Relaxed structures from a DFT study of SiCl4 adsorbed on bare amorphous InGaZnO4

They can include metastable forms and reference structures, such as a clean host or a free molecule. Learned potentials proposed many of the starting structures, and made any amorphous part.

A slab (Cl4Ga12H6In12O51SiZn12), relaxed in r2SCAN+rVV10 with the first 49 atoms held:
98
Lattice="10.829 0 0 0.3179 10.7511 0 0 0 32" pbc="T T F"
H 6.159 1.301 5.038
H 9.985 6.903 5
O 6.706 1.677 5.732
H 1.831 8.44 5.737
O 10.09 6.826 5.95
H 6.772 5.285 6.134
O 8.868 9.608 6.05
O 2.513 8.651 6.381
H 3.297 10.146 6.561
Zn 3.717 7.121 6.902
Zn 6.086 3.032 7.03
O 6.423 4.947 6.963
O 2.601 5.678 7.016
In 7.698 0.346 7.124
Zn 0.766 6.134 7.088
Ga 9.493 8.29 7.071
O 3.888 10.652 7.162
O 5.386 7.717 7.442
O 4.489 2.702 8.114
O 0.259 7.92 8.051
O 1.716 3.176 8.243
Zn 1.709 9.127 8.236
Ga 4.83 9.322 8.173
O 7.258 2.042 8.269
In 2.622 1.39 8.402
H 9.552 5.044 8.396
O 10.501 5.272 8.447
O 8.415 7.617 8.45
O 6.345 10.305 8.376
In 3.377 4.463 8.578
In 6.727 6.307 8.645
O 9.246 10.389 8.787
O 0.994 0.127 8.881
O 3.435 8.629 9.243
In 5.629 1.426 9.6
O 8.09 4.944 9.619
O 4.987 5.459 9.582
Ga 10.218 0.599 9.681
O 9.913 2.411 9.734
Zn 8.079 2.971 9.749
In 10.23 7.105 9.838
In 7.68 9.351 9.783
In 0.573 3.853 9.89
O 3.678 0.929 10.12
O 2.184 5.177 10.183
Zn 4.381 7.154 10.381
O 6.287 7.765 10.385
O 6.467 2.804 10.964
Zn 2.419 8.977 10.968
O 6.566 0.069 10.996
O 0.617 8.412 11.002
O 10.432 5.523 11.186
O 8.844 8.291 11.168
Zn 5.707 4.563 11.291
O 1.51 2.428 11.368
Ga 8.698 5.001 11.421
O 10.004 0.289 11.547
Ga 2.935 1.268 11.802
O 3.235 7.333 11.928
Ga 7.156 7.531 12.123
Ga 10.209 9.244 12.081
In 2.376 5.406 12.238
O 7.166 5.677 12.166
O 9.008 3.403 12.28
O 2.912 10.228 12.327
In 10.685 2.098 12.621
O 4.264 4.571 12.589
In 6.401 1.18 12.663
O 4.362 1.693 12.881
O 5.837 8.409 13.185
Zn 3.964 8.583 13.242
O 8.389 7.884 13.56
Ga 4.703 3.294 13.844
O 1.173 4.653 13.751
O 6.542 2.889 13.924
O 10.735 9.649 13.867
O 1.426 1.547 13.974
Ga 8.275 3.391 14.022
Zn 1.855 10.459 13.975
O 7.515 10.635 14.181
Zn 9.032 0.17 14.422
O 9.434 1.985 14.384
Ga 6.989 8.909 14.557
O 2.551 8.776 14.743
O 8.847 4.955 14.789
Ga 10.744 5.051 15.127
Ga 8.555 6.8 15.076
Zn 0.591 8.301 15.123
In 1.966 3.106 15.251
O 3.918 3.334 15.43
O 10.399 6.827 15.477
Cl 4.748 10.161 15.655
Cl 3.766 6.656 15.933
O 7.362 7.828 15.97
O 0.481 3.876 16.335
Si 3.331 8.664 16.299
Cl 1.316 9.379 17.086
Cl 4.031 8.686 18.262

A slab (Cl4Ga12H6In12O51SiZn12), relaxed in r2SCAN+rVV10 with the first 49 atoms held:
98
Lattice="10.829 0 0 0.3179 10.7511 0 0 0 32" pbc="T T F"
H 6.159 1.301 5.038
H 9.985 6.903 5
O 6.706 1.677 5.732
H 1.831 8.44 5.737
O 10.09 6.826 5.95
H 6.772 5.285 6.134
O 8.868 9.608 6.05
O 2.513 8.651 6.381
H 3.297 10.146 6.561
Zn 3.717 7.121 6.902
Zn 6.086 3.032 7.03
O 6.423 4.947 6.963
O 2.601 5.678 7.016
In 7.698 0.346 7.124
Zn 0.766 6.134 7.088
Ga 9.493 8.29 7.071
O 3.888 10.652 7.162
O 5.386 7.717 7.442
O 4.489 2.702 8.114
O 0.259 7.92 8.051
O 1.716 3.176 8.243
Zn 1.709 9.127 8.236
Ga 4.83 9.322 8.173
O 7.258 2.042 8.269
In 2.622 1.39 8.402
H 9.552 5.044 8.396
O 10.501 5.272 8.447
O 8.415 7.617 8.45
O 6.345 10.305 8.376
In 3.377 4.463 8.578
In 6.727 6.307 8.645
O 9.246 10.389 8.787
O 0.994 0.127 8.881
O 3.435 8.629 9.243
In 5.629 1.426 9.6
O 8.09 4.944 9.619
O 4.987 5.459 9.582
Ga 10.218 0.599 9.681
O 9.913 2.411 9.734
Zn 8.079 2.971 9.749
In 10.23 7.105 9.838
In 7.68 9.351 9.783
In 0.573 3.853 9.89
O 3.678 0.929 10.12
O 2.184 5.177 10.183
Zn 4.381 7.154 10.381
O 6.287 7.765 10.385
O 6.467 2.804 10.964
Zn 2.419 8.977 10.968
O 6.565 0.068 11.003
O 0.612 8.414 10.982
O 10.431 5.526 11.191
O 8.834 8.291 11.183
Zn 5.693 4.556 11.291
O 1.505 2.476 11.418
Ga 8.694 5.005 11.422
O 9.991 0.292 11.535
Ga 2.918 1.268 11.791
O 3.224 7.308 11.907
Ga 7.112 7.523 12.126
Ga 10.215 9.248 12.069
In 2.359 5.392 12.228
O 7.15 5.667 12.163
O 9.021 3.42 12.3
O 2.854 10.269 12.283
In 10.661 2.053 12.63
O 4.256 4.574 12.603
In 6.379 1.169 12.675
O 4.34 1.684 12.898
O 5.772 8.388 13.224
Zn 3.887 8.463 13.346
O 8.325 7.845 13.571
Ga 4.689 3.287 13.846
O 1.2 4.715 13.814
O 6.529 2.89 13.928
O 10.662 9.587 13.865
O 1.362 1.506 14.025
Ga 8.267 3.385 14.026
Zn 1.873 10.417 14.002
O 7.442 10.623 14.227
Zn 8.99 0.108 14.407
O 9.374 1.937 14.371
O 2.471 8.723 14.616
Ga 6.971 8.878 14.559
O 8.843 4.945 14.829
Zn 0.79 8.042 14.833
Ga 8.562 6.801 15.09
In 1.944 3.088 15.233
Ga 10.733 5.045 15.172
O 3.897 3.332 15.433
O 10.413 6.847 15.494
Cl 4.25 6.512 15.976
O 7.364 7.819 15.999
Cl 4.87 9.852 16.237
O 0.487 3.865 16.366
Si 4.194 8.141 17.172
Cl 2.287 8.477 17.797
Cl 5.335 7.839 18.797

A slab (Cl4Ga12H6In12O51SiZn12), relaxed in r2SCAN+rVV10 with the first 49 atoms held:
98
Lattice="10.829 0 0 0.3179 10.7511 0 0 0 32" pbc="T T F"
H 6.159 1.301 5.038
H 9.985 6.903 5
O 6.706 1.677 5.732
H 1.831 8.44 5.737
O 10.09 6.826 5.95
H 6.772 5.285 6.134
O 8.868 9.608 6.05
O 2.513 8.651 6.381
H 3.297 10.146 6.561
Zn 3.717 7.121 6.902
Zn 6.086 3.032 7.03
O 6.423 4.947 6.963
O 2.601 5.678 7.016
In 7.698 0.346 7.124
Zn 0.766 6.134 7.088
Ga 9.493 8.29 7.071
O 3.888 10.652 7.162
O 5.386 7.717 7.442
O 4.489 2.702 8.114
O 0.259 7.92 8.051
O 1.716 3.176 8.243
Zn 1.709 9.127 8.236
Ga 4.83 9.322 8.173
O 7.258 2.042 8.269
In 2.622 1.39 8.402
H 9.552 5.044 8.396
O 10.501 5.272 8.447
O 8.415 7.617 8.45
O 6.345 10.305 8.376
In 3.377 4.463 8.578
In 6.727 6.307 8.645
O 9.246 10.389 8.787
O 0.994 0.127 8.881
O 3.435 8.629 9.243
In 5.629 1.426 9.6
O 8.09 4.944 9.619
O 4.987 5.459 9.582
Ga 10.218 0.599 9.681
O 9.913 2.411 9.734
Zn 8.079 2.971 9.749
In 10.23 7.105 9.838
In 7.68 9.351 9.783
In 0.573 3.853 9.89
O 3.678 0.929 10.12
O 2.184 5.177 10.183
Zn 4.381 7.154 10.381
O 6.287 7.765 10.385
O 6.467 2.804 10.964
Zn 2.419 8.977 10.968
O 0.564 8.486 10.912
O 6.6 0.101 10.955
O 10.421 5.549 11.199
Zn 5.72 4.576 11.296
O 1.519 2.48 11.413
Ga 8.692 5.003 11.432
O 8.754 8.319 11.389
O 10 0.341 11.53
Ga 2.93 1.271 11.797
O 3.188 7.297 11.902
Ga 10.226 9.323 12.064
In 2.389 5.346 12.224
O 7.174 5.713 12.181
Ga 7.074 7.565 12.174
O 9.029 3.417 12.311
O 2.819 10.277 12.28
In 6.435 1.243 12.605
O 4.297 4.59 12.613
In 10.698 2.066 12.659
O 4.368 1.698 12.88
O 5.694 8.592 12.993
Zn 3.842 8.506 13.32
O 1.224 4.564 13.749
O 10.681 9.557 13.843
O 6.553 2.92 13.92
Ga 4.717 3.289 13.854
O 1.412 1.501 14.035
O 7.884 7.795 14.008
Zn 1.913 10.425 14.047
O 7.569 10.677 14.017
Ga 8.301 3.33 14.051
O 9.431 1.915 14.393
Ga 6.673 9.162 14.457
Zn 9.056 0.07 14.596
O 2.538 8.754 14.677
Zn 0.865 8.054 14.767
O 8.898 4.866 14.862
Ga 10.81 4.959 15.109
Ga 8.652 6.68 15.178
In 2.016 3.033 15.282
O 10.52 6.777 15.261
O 3.956 3.346 15.452
Cl 5.501 9.26 16.232
O 0.561 3.86 16.378
O 8.113 7.211 16.832
Cl 9.531 9.938 16.964
Si 8.825 8.138 17.889
Cl 10.502 7.342 18.691
Cl 7.588 8.755 19.346

A slab (Cl4Ga12H6In12O51SiZn12), relaxed in r2SCAN+rVV10 with the first 49 atoms held:
98
Lattice="10.829 0 0 0.3179 10.7511 0 0 0 32" pbc="T T F"
H 6.159 1.301 5.038
H 9.985 6.903 5
O 6.706 1.677 5.732
H 1.831 8.44 5.737
O 10.09 6.826 5.95
H 6.772 5.285 6.134
O 8.868 9.608 6.05
O 2.513 8.651 6.381
H 3.297 10.146 6.561
Zn 3.717 7.121 6.902
Zn 6.086 3.032 7.03
O 6.423 4.947 6.963
O 2.601 5.678 7.016
In 7.698 0.346 7.124
Zn 0.766 6.134 7.088
Ga 9.493 8.29 7.071
O 3.888 10.652 7.162
O 5.386 7.717 7.442
O 4.489 2.702 8.114
O 0.259 7.92 8.051
O 1.716 3.176 8.243
Zn 1.709 9.127 8.236
Ga 4.83 9.322 8.173
O 7.258 2.042 8.269
In 2.622 1.39 8.402
H 9.552 5.044 8.396
O 10.501 5.272 8.447
O 8.415 7.617 8.45
O 6.345 10.305 8.376
In 3.377 4.463 8.578
In 6.727 6.307 8.645
O 9.246 10.389 8.787
O 0.994 0.127 8.881
O 3.435 8.629 9.243
In 5.629 1.426 9.6
O 8.09 4.944 9.619
O 4.987 5.459 9.582
Ga 10.218 0.599 9.681
O 9.913 2.411 9.734
Zn 8.079 2.971 9.749
In 10.23 7.105 9.838
In 7.68 9.351 9.783
In 0.573 3.853 9.89
O 3.678 0.929 10.12
O 2.184 5.177 10.183
Zn 4.381 7.154 10.381
O 6.287 7.765 10.385
O 6.467 2.804 10.964
Zn 2.419 8.977 10.968
O 0.564 8.473 10.938
O 6.571 0.086 10.95
O 10.422 5.542 11.198
Zn 5.721 4.578 11.293
O 1.533 2.484 11.409
Ga 8.697 4.992 11.435
O 8.752 8.319 11.386
O 10.011 0.325 11.529
Ga 2.943 1.269 11.809
O 3.203 7.306 11.9
Ga 10.217 9.314 12.087
O 9.005 3.36 12.244
In 2.407 5.358 12.221
O 7.176 5.702 12.179
Ga 7.089 7.548 12.18
O 2.851 10.263 12.288
In 6.46 1.275 12.577
In 10.705 2.054 12.633
O 4.308 4.588 12.616
O 4.389 1.699 12.879
O 5.708 8.525 13.101
Zn 3.83 8.502 13.327
O 1.274 4.649 13.786
O 6.573 2.934 13.919
Ga 4.732 3.29 13.859
O 10.697 9.567 13.866
O 7.665 10.686 13.895
O 1.445 1.499 13.998
Ga 8.327 3.332 14.014
O 8 7.796 13.999
Zn 1.888 10.408 14.029
O 9.487 1.956 14.392
Ga 6.812 9.171 14.413
Zn 9.103 0.128 14.631
O 8.994 4.895 14.666
O 2.511 8.735 14.686
Zn 0.821 8.041 14.823
Ga 10.832 5.008 15.131
Ga 8.599 6.626 15.239
In 2.012 3.045 15.258
O 3.959 3.315 15.453
O 10.471 6.809 15.45
O 6.216 9.446 16.102
O 0.564 3.861 16.367
Cl 9.084 10.057 16.904
Cl 6.325 1.527 17.067
Cl 7.496 6.57 17.062
Si 6.968 10.295 17.203
Cl 6.64 9.65 19.076

A slab (Cl4Ga12H6In12O51SiZn12), relaxed in r2SCAN+rVV10 with the first 49 atoms held:
98
Lattice="10.829 0 0 0.3179 10.7511 0 0 0 32" pbc="T T F"
H 6.159 1.301 5.038
H 9.985 6.903 5
O 6.706 1.677 5.732
H 1.831 8.44 5.737
O 10.09 6.826 5.95
H 6.772 5.285 6.134
O 8.868 9.608 6.05
O 2.513 8.651 6.381
H 3.297 10.146 6.561
Zn 3.717 7.121 6.902
Zn 6.086 3.032 7.03
O 6.423 4.947 6.963
O 2.601 5.678 7.016
In 7.698 0.346 7.124
Zn 0.766 6.134 7.088
Ga 9.493 8.29 7.071
O 3.888 10.652 7.162
O 5.386 7.717 7.442
O 4.489 2.702 8.114
O 0.259 7.92 8.051
O 1.716 3.176 8.243
Zn 1.709 9.127 8.236
Ga 4.83 9.322 8.173
O 7.258 2.042 8.269
In 2.622 1.39 8.402
H 9.552 5.044 8.396
O 10.501 5.272 8.447
O 8.415 7.617 8.45
O 6.345 10.305 8.376
In 3.377 4.463 8.578
In 6.727 6.307 8.645
O 9.246 10.389 8.787
O 0.994 0.127 8.881
O 3.435 8.629 9.243
In 5.629 1.426 9.6
O 8.09 4.944 9.619
O 4.987 5.459 9.582
Ga 10.218 0.599 9.681
O 9.913 2.411 9.734
Zn 8.079 2.971 9.749
In 10.23 7.105 9.838
In 7.68 9.351 9.783
In 0.573 3.853 9.89
O 3.678 0.929 10.12
O 2.184 5.177 10.183
Zn 4.381 7.154 10.381
O 6.287 7.765 10.385
O 6.467 2.804 10.964
Zn 2.419 8.977 10.968
O 6.55 0.061 11
O 0.621 8.402 11.03
O 10.439 5.52 11.18
O 8.854 8.292 11.156
O 1.503 2.4 11.324
Zn 5.73 4.574 11.286
Ga 8.718 4.977 11.414
O 10.002 0.255 11.517
Ga 2.95 1.305 11.846
O 3.311 7.397 11.956
Ga 7.274 7.522 12.099
Ga 10.205 9.224 12.147
O 9.011 3.368 12.246
In 2.422 5.46 12.234
O 7.201 5.678 12.173
O 2.98 10.195 12.38
In 10.672 2.011 12.579
O 4.288 4.563 12.581
In 6.522 1.206 12.658
O 4.441 1.667 12.868
Zn 4.291 8.857 12.858
O 6.045 8.499 13.144
O 8.537 7.864 13.558
O 1.554 1.52 13.831
Ga 4.757 3.277 13.829
O 1.248 4.742 13.767
O 6.606 2.915 13.929
O 10.743 9.694 13.86
Ga 8.351 3.411 14.017
Zn 1.777 10.398 13.971
O 7.648 10.701 14.193
O 9.533 2.041 14.379
Ga 7.207 8.966 14.524
O 8.941 4.971 14.765
Zn 9.109 0.277 14.872
Ga 8.603 6.779 15.098
In 1.981 3.089 15.153
Ga 10.838 5.127 15.158
O 3.934 3.317 15.396
Cl 4.08 6.84 15.383
O 2.123 9.065 15.372
Zn 11.031 8.599 15.526
O 10.411 6.857 15.618
Cl 4.831 10.068 15.817
O 7.366 7.814 15.917
Si 3.423 8.594 16.169
O 0.573 3.897 16.315
Cl 10.042 10.158 16.874
Cl 3.107 8.404 18.142
